Relaxed crystal structures

Bi4Cu4Se9 (Pnma), relaxed in r2SCAN+rVV10:
{"group": "Pnma", "cell": {"a": 32.604, "b": 4.08, "c": 12.195}, "sites": [["Bi", "4c", 0.028, 0.25, 0.1244], ["Bi", "4c", 0.2219, 0.25, 0.848], ["Bi", "4c", 0.3917, 0.25, 0.2613], ["Bi", "4c", 0.4106, 0.25, 0.8925], ["Cu", "4c", 0.0141, 0.25, 0.5703], ["Cu", "4c", 0.1382, 0.25, 0.1101], ["Cu", "4c", 0.196, 0.25, 0.5678], ["Cu", "4c", 0.3146, 0.25, 0.6456], ["Se", "4c", 0.0196, 0.25, 0.3638], ["Se", "4c", 0.0319, 0.25, 0.8841], ["Se", "4c", 0.0863, 0.25, 0.6042], ["Se", "4c", 0.1424, 0.25, 0.9148], ["Se", "4c", 0.153, 0.25, 0.408], ["Se", "4c", 0.1954, 0.25, 0.243], ["Se", "4c", 0.2649, 0.25, 0.5042], ["Se", "4c", 0.3143, 0.25, 0.173], ["Se", "4c", 0.401, 0.25, 0.6633]]}

Bi2SbSe3 (P-3m1), relaxed in r2SCAN+rVV10:
{"group": "P-3m1", "cell": {"a": 4.172, "c": 23.536}, "sites": [["Bi", "2c", 0, 0, 0.1242], ["Bi", "2d", "1/3", "2/3", 0.2867], ["Sb", "2d", "1/3", "2/3", 0.5334], ["Se", "2c", 0, 0, 0.3527], ["Se", "2d", "1/3", "2/3", 0.059], ["Se", "2d", "1/3", "2/3", 0.794]]}

Bi4HgSe7 (C2/m), relaxed in r2SCAN+rVV10:
{"group": "C2/m", "cell": {"a": 14.005, "b": 4.178, "c": 12.118, "beta": 105.23}, "sites": [["Bi", "4i", 0.1224, 0, 0.4296], ["Bi", "4i", 0.3155, 0, 0.1572], ["Hg", "2a", 0, 0, 0], ["Se", "2d", 0, 0.5, 0.5], ["Se", "4i", 0.0322, 0, 0.8033], ["Se", "4i", 0.2633, 0, 0.6448], ["Se", "4i", 0.3334, 0, 0.9381]]}

Ca2Bi2Se5 (P-3m1), relaxed in r2SCAN+rVV10:
{"group": "P-3m1", "cell": {"a": 4.163, "c": 16.638}, "sites": [["Ca", "2d", "1/3", "2/3", 0.1027], ["Bi", "2c", 0, 0, 0.3227], ["Se", "1a", 0, 0, 0], ["Se", "2d", "1/3", "2/3", 0.4147], ["Se", "2d", "1/3", "2/3", 0.7955]]}

Ca2Bi2Se5 (Pnma), relaxed in r2SCAN+rVV10:
{"group": "Pnma", "cell": {"a": 20.837, "b": 4.167, "c": 11.314}, "sites": [["Ca", "4c", 0.3985, 0.25, 0.4964], ["Ca", "4c", 0.2903, 0.25, 0.8175], ["Bi", "4c", 0.6313, 0.25, 0.8808], ["Bi", "4c", 0.5272, 0.25, 0.2083], ["Se", "4c", 0.675, 0.75, 0.7305], ["Se", "4c", 0.5795, 0.75, 0.055], ["Se", "4c", 0.4781, 0.75, 0.3673], ["Se", "4c", 0.3615, 0.75, 0.6703], ["Se", "4c", 0.2607, 0.75, -0.0011]]}

Rb3CuSe2 (R-3c), relaxed in r2SCAN+rVV10:
{"group": "R-3c", "cell": {"a": 9.266, "c": 17.988}, "sites": [["Rb", "18e", 0.2837, 0, 0.25], ["Cu", "6b", 0, 0, 0], ["Se", "12c", 0, 0, 0.1245]]}

Na3CuSe2 (R-3c), relaxed in r2SCAN+rVV10:
{"group": "R-3c", "cell": {"a": 7.781, "c": 16.778}, "sites": [["Na", "18e", 0.2835, 0, 0.25], ["Cu", "6b", 0, 0, 0], ["Se", "12c", 0, 0, 0.1331]]}
